Relaxed crystal structures

ScNbSe4 (P-3m1), relaxed in r2SCAN+rVV10:
{"group": "P-3m1", "cell": {"a": 3.6, "c": 13.134}, "sites": [["Sc", "1a", 0, 0, 0], ["Nb", "1b", 0, 0, 0.5], ["Se", "2d", "1/3", "2/3", 0.1245], ["Se", "2d", "1/3", "2/3", 0.3785]]}

ScNbSe4 (P2/c), relaxed in r2SCAN+rVV10:
{"group": "P2/c", "cell": {"a": 6.101, "b": 7.384, "c": 6.383, "beta": 89.99}, "sites": [["Nb", "2e", 0, 0.143, 0.25], ["Sc", "2e", 0, 0.6306, 0.25], ["Se", "4g", 0.2507, 0.1189, 0.576], ["Se", "4g", 0.2597, 0.635, 0.5891]]}

ScNbSe4 (P2/c), relaxed in r2SCAN+rVV10:
{"group": "P2/c", "cell": {"a": 5.85, "b": 7.553, "c": 6.473, "beta": 91.08}, "sites": [["Nb", "2e", 0, 0.1186, 0.25], ["Sc", "2f", 0.5, 0.6166, 0.25], ["Se", "4g", 0.2525, 0.1141, 0.93], ["Se", "4g", 0.2417, 0.3712, 0.4138]]}

ScNbSe4 (P3), relaxed in r2SCAN+rVV10:
{"group": "P3", "cell": {"a": 6.874, "c": 42.399}, "sites": [["Sc", "1b", "1/3", "2/3", 0.005], ["Sc", "1c", "2/3", "1/3", 0.9932], ["Sc", "1a", 0, 0, 0.0677], ["Sc", "1c", "2/3", "1/3", 0.0732], ["Sc", "1a", 0, 0, 0.9305], ["Sc", "1b", "1/3", "2/3", 0.925], ["Sc", "3d", 0.3323, 0.0013, 0.1473], ["Sc", "3d", 0.6691, -0.0022, 0.8508], ["Se", "3d", 0.3494, 0.0226, 0.0341], ["Se", "3d", 0.6504, 0.9774, 0.964], ["Se", "3d", 0.6828, 0.0094, 0.1062], ["Se", "3d", 0.3167, -0.0095, 0.892], ["Se", "1a", 0, 0, 0.1775], ["Se", "1b", "1/3", "2/3", 0.1767], ["Se", "1c", "2/3", "1/3", 0.1776], ["Se", "1a", 0, 0, 0.8197], ["Se", "1b", "1/3", "2/3", 0.8206], ["Se", "1c", "2/3", "1/3", 0.8223], ["Se", "1a", 0, 0, 0.2585], ["Se", "3d", 0.4996, 0, 0.2581], ["Nb", "1c", "2/3", "1/3", 0.2977], ["Nb", "3d", 0.1673, 0.3332, 0.2979], ["Se", "1a", 0, 0, 0.3374], ["Se", "3d", 0.4988, 0.0005, 0.3375], ["Se", "3d", 0.2293, 0.3449, 0.411], ["Se", "3d", 0.7709, 0.6554, 0.4355], ["Se", "1a", 0, 0, 0.5093], ["Se", "3d", 0.5014, -0.0002, 0.5091], ["Nb", "1b", "1/3", "2/3", 0.5489], ["Nb", "3d", 0.8329, 0.6672, 0.5489], ["Se", "1a", 0, 0, 0.5886], ["Se", "3d", 0.5004, -0.0002, 0.5883], ["Se", "1c", "2/3", "1/3", 0.6612], ["Se", "3d", 0.1667, 0.3336, 0.6612], ["Nb", "1b", "1/3", "2/3", 0.7008], ["Nb", "3d", 0.8336, 0.6671, 0.7007], ["Se", "1c", "2/3", "1/3", 0.7401], ["Se", "3d", 0.1666, 0.3334, 0.7406]]}

ScNbSe4 (P4122), relaxed in r2SCAN+rVV10:
{"group": "P4_122", "cell": {"a": 7.467, "c": 10.513}, "sites": [["Nb", "4a", 0, 0.2626, 0], ["Sc", "4b", 0.5, 0.2378, 0], ["Se", "8d", 0.0068, 0.7622, 0.2548], ["Se", "8d", 0.507, 0.2449, 0.2562]]}

ScNbSe4 (P2), relaxed in r2SCAN+rVV10:
{"group": "P2", "cell": {"a": 6.102, "b": 3.662, "c": 6.44, "beta": 90.44}, "sites": [["Sc", "1a", 0, 0, 0], ["Nb", "1b", 0, 0.5553, 0.5], ["Se", "2e", 0.2518, 0.5009, 0.8194], ["Se", "2e", 0.2593, 0.9927, 0.3406]]}

ScNbSe4 (C2/m), relaxed in r2SCAN+rVV10:
{"group": "C2/m", "cell": {"a": 14.097, "b": 3.644, "c": 10.931, "beta": 99.13}, "sites": [["Nb", "4i", 0.2783, 0, 0.8839], ["Sc", "4i", 0.1533, 0, 0.3906], ["Se", "4i", 0.4877, 0, 0.6048], ["Se", "4i", 0.9079, 0, 0.852], ["Se", "4i", 0.3541, 0, 0.1113], ["Se", "4i", 0.786, 0, 0.3624]]}

ScNbSe4 (P-1), no spin, relaxed in r2SCAN+rVV10:
{"group": "P-1", "cell": {"a": 7.274, "b": 7.338, "c": 10.933, "alpha": 90.03, "beta": 99.11, "gamma": 75.79}, "sites": [["Nb", "2i", 0.5464, 0.8825, 0.8952], ["Nb", "2i", 0.5758, 0.338, 0.8777], ["Sc", "2i", 0.3038, 0.9262, 0.3986], ["Sc", "2i", 0.3041, 0.4232, 0.3852], ["Se", "2i", 0.9795, 0.7551, 0.613], ["Se", "2i", 0.9737, 0.2597, 0.597], ["Se", "2i", 0.8116, 0.5491, 0.856], ["Se", "2i", 0.8225, 0.0398, 0.849], ["Se", "2i", 0.7163, 0.8085, 0.1183], ["Se", "2i", 0.6927, 0.3278, 0.1082], ["Se", "2i", 0.5667, 0.6122, 0.3632], ["Se", "2i", 0.5676, 0.1072, 0.3605]]}

ScNbSe4 (P1), relaxed in r2SCAN+rVV10:
{"group": "P1", "cell": {"a": 6.866, "b": 6.88, "c": 42.058, "alpha": 89.98, "beta": 88.35, "gamma": 60.07}, "sites": [["Sc", "1a", 0, 0, 0], ["Sc", "1a", 0.0192, 0.9906, 0.9179], ["Sc", "1a", 0.0485, 0.9757, 0.7922], ["Sc", "1a", 0.2867, 0.3566, 0.1983], ["Sc", "1a", 0.3162, 0.3418, 0.0718], ["Sc", "1a", 0.3355, 0.3324, 0.9896], ["Sc", "1a", 0.3675, 0.3162, 0.8546], ["Sc", "1a", 0.6336, 0.683, 0.1415], ["Sc", "1a", 0.6522, 0.6742, 0.061], ["Sc", "1a", 0.6833, 0.6582, 0.9285], ["Sc", "1a", 0.7024, 0.6491, 0.8472], ["Sc", "1a", 0.9678, 0.0163, 0.1364], ["Nb", "1a", 0.069, 0.9662, 0.7021], ["Nb", "1a", 0.0869, 0.4585, 0.7027], ["Nb", "1a", 0.1044, 0.4477, 0.551], ["Nb", "1a", 0.1053, 0.9477, 0.5507], ["Nb", "1a", 0.2681, 0.3656, 0.2883], ["Nb", "1a", 0.2866, 0.8553, 0.2874], ["Nb", "1a", 0.5586, 0.9841, 0.7027], ["Nb", "1a", 0.562, 0.4555, 0.7027], ["Nb", "1a", 0.605, 0.4476, 0.5507], ["Nb", "1a", 0.606, 0.9466, 0.5507], ["Nb", "1a", 0.757, 0.8586, 0.2876], ["Nb", "1a", 0.7589, 0.3853, 0.2875], ["Se", "1a", 0.0078, 0.3434, 0.8889], ["Se", "1a", 0.0092, 0.6847, 0.9595], ["Se", "1a", 0.0149, 0.337, 0.0303], ["Se", "1a", 0.0535, 0.4235, 0.413], ["Se", "1a", 0.0585, 0.6297, 0.8179], ["Se", "1a", 0.0903, 0.2007, 0.3266], ["Se", "1a", 0.0903, 0.707, 0.3266], ["Se", "1a", 0.1068, 0.6949, 0.2486], ["Se", "1a", 0.1127, 0.1918, 0.2486], ["Se", "1a", 0.262, 0.6198, 0.5906], ["Se", "1a", 0.2628, 0.1183, 0.5906], ["Se", "1a", 0.2796, 0.6101, 0.5107], ["Se", "1a", 0.2812, 0.1107, 0.5107], ["Se", "1a", 0.2852, 0.6959, 0.1716], ["Se", "1a", 0.3207, 0.9953, 0.9594], ["Se", "1a", 0.3251, 0.989, 0.1007], ["Se", "1a", 0.3261, 0.6477, 0.0303], ["Se", "1a", 0.331, 0.8799, 0.4239], ["Se", "1a", 0.376, 0.9942, 0.8179], ["Se", "1a", 0.3817, 0.6489, 0.8889], ["Se", "1a", 0.3926, 0.3042, 0.7445], ["Se", "1a", 0.3939, 0.8001, 0.7418], ["Se", "1a", 0.4121, 0.2946, 0.6613], ["Se", "1a", 0.4147, 0.7924, 0.6637], ["Se", "1a", 0.4973, 0.4937, 0.4345], ["Se", "1a", 0.5913, 0.7048, 0.3291], ["Se", "1a", 0.5949, 0.2031, 0.3269], ["Se", "1a", 0.6047, 0.9609, 0.4426], ["Se", "1a", 0.6106, 0.1979, 0.2486], ["Se", "1a", 0.6112, 0.6949, 0.2456], ["Se", "1a", 0.6347, 0.0187, 0.1716], ["Se", "1a", 0.6366, 0.0266, 0.0304], ["Se", "1a", 0.6502, 0.3608, 0.1007], ["Se", "1a", 0.6879, 0.9689, 0.8888], ["Se", "1a", 0.6942, 0.3122, 0.8179], ["Se", "1a", 0.6987, 0.3061, 0.9594], ["Se", "1a", 0.7618, 0.619, 0.5907], ["Se", "1a", 0.7628, 0.1188, 0.5905], ["Se", "1a", 0.7805, 0.3416, 0.3941], ["Se", "1a", 0.7818, 0.11, 0.5105], ["Se", "1a", 0.7817, 0.608, 0.5107], ["Se", "1a", 0.8865, 0.809, 0.402], ["Se", "1a", 0.8895, 0.8068, 0.7418], ["Se", "1a", 0.8963, 0.3044, 0.7419], ["Se", "1a", 0.9091, 0.7941, 0.6637], ["Se", "1a", 0.9109, 0.298, 0.6636], ["Se", "1a", 0.9538, 0.6862, 0.1007], ["Se", "1a", 0.9581, 0.3458, 0.1716]]}

ScNbSe4 (P1), relaxed in r2SCAN+rVV10:
{"group": "P1", "cell": {"a": 6.842, "b": 6.854, "c": 43.088, "alpha": 90.68, "beta": 89.78, "gamma": 60.21}, "sites": [["Sc", "1a", 0.334, 0.333, 0.9948], ["Sc", "1a", 0.6736, 0.6731, 0.9948], ["Sc", "1a", 0.999, 0.3375, 0.0655], ["Sc", "1a", 0.3274, 0.6861, 0.0657], ["Sc", "1a", 0.3189, 0.0215, 0.1414], ["Sc", "1a", 0.6526, 0.3592, 0.1417], ["Sc", "1a", 0.9909, 0.683, 0.1417], ["Sc", "1a", 0.3361, 0.9956, 0.9241], ["Sc", "1a", 0.6839, 0.3248, 0.9239], ["Sc", "1a", 0.6789, 0.9856, 0.8479], ["Sc", "1a", 0.0175, 0.3134, 0.8482], ["Sc", "1a", 0.355, 0.6473, 0.8479], ["Se", "1a", 0.3363, 0.0073, 0.0305], ["Se", "1a", 0.653, 0.3653, 0.0303], ["Se", "1a", 1.0105, 0.6532, 0.0301], ["Se", "1a", 1.0016, 0.016, 0.1009], ["Se", "1a", 0.3107, 0.3656, 0.1013], ["Se", "1a", 0.661, 0.6675, 0.1013], ["Se", "1a", 0.6529, 0.0242, 0.1699], ["Se", "1a", 0.9863, 0.3558, 0.172], ["Se", "1a", 0.318, 0.693, 0.1719], ["Se", "1a", 0.6533, 1.0085, 0.9595], ["Se", "1a", 0.0068, 0.3342, 0.9591], ["Se", "1a", 0.3641, 0.6512, 0.9593], ["Se", "1a", 0.0128, 0.9977, 0.8887], ["Se", "1a", 0.3624, 0.3061, 0.8884], ["Se", "1a", 0.6649, 0.6566, 0.8884], ["Se", "1a", 0.3505, 0.9795, 0.8176], ["Se", "1a", 0.6874, 0.3115, 0.8177], ["Se", "1a", 0.0188, 0.6462, 0.8197], ["Se", "1a", 0.1363, 0.0299, 0.2502], ["Se", "1a", 0.6367, 0.0294, 0.2507], ["Se", "1a", 0.1375, 0.5289, 0.2501], ["Se", "1a", 0.6377, 0.5294, 0.25], ["Nb", "1a", 0.3001, 0.2009, 0.2894], ["Nb", "1a", 0.7998, 0.2019, 0.2895], ["Nb", "1a", 0.3012, 0.7007, 0.2891], ["Nb", "1a", 0.801, 0.7005, 0.2895], ["Se", "1a", 0.1307, 0.0372, 0.3284], ["Se", "1a", 0.63, 0.0383, 0.3287], ["Se", "1a", 0.1322, 0.5382, 0.3285], ["Se", "1a", 0.6299, 0.5401, 0.3284], ["Se", "1a", 0.1114, 0.2574, 0.4126], ["Se", "1a", 0.3907, 0.717, 0.4271], ["Se", "1a", 0.5604, 0.3267, 0.4357], ["Se", "1a", 0.6751, 0.7908, 0.4447], ["Se", "1a", 0.8271, 0.1835, 0.3949], ["Se", "1a", 0.9419, 0.6477, 0.404], ["Se", "1a", 0.3729, -0.0643, 0.5113], ["Se", "1a", 0.8737, -0.0653, 0.5111], ["Se", "1a", 0.3715, 0.435, 0.5113], ["Se", "1a", 0.8737, 0.433, 0.5113], ["Nb", "1a", 0.2024, 0.2724, 0.5507], ["Nb", "1a", 0.7029, 0.2722, 0.5504], ["Nb", "1a", 0.2031, 0.7723, 0.5504], ["Nb", "1a", 0.7038, 0.7714, 0.5504], ["Se", "1a", 0.3671, -0.0569, 0.5894], ["Se", "1a", 0.8667, -0.0565, 0.5893], ["Se", "1a", 0.3665, 0.4441, 0.5894], ["Se", "1a", 0.866, 0.4436, 0.5895], ["Se", "1a", 0.5276, 0.1197, 0.6611], ["Se", "1a", 1.0273, 0.1195, 0.6611], ["Se", "1a", 0.5275, 0.6193, 0.6612], ["Se", "1a", 1.0274, 0.6194, 0.6611], ["Nb", "1a", 0.1912, 0.2905, 0.7001], ["Nb", "1a", 0.691, 0.291, 0.7002], ["Nb", "1a", 0.1912, 0.791, 0.7001], ["Nb", "1a", 0.6906, 0.7912, 0.7001], ["Se", "1a", 0.5211, 0.1287, 0.7394], ["Se", "1a", 1.0211, 0.1282, 0.7394], ["Se", "1a", 0.5212, 0.6285, 0.7394], ["Se", "1a", 1.0211, 0.6282, 0.7389]]}
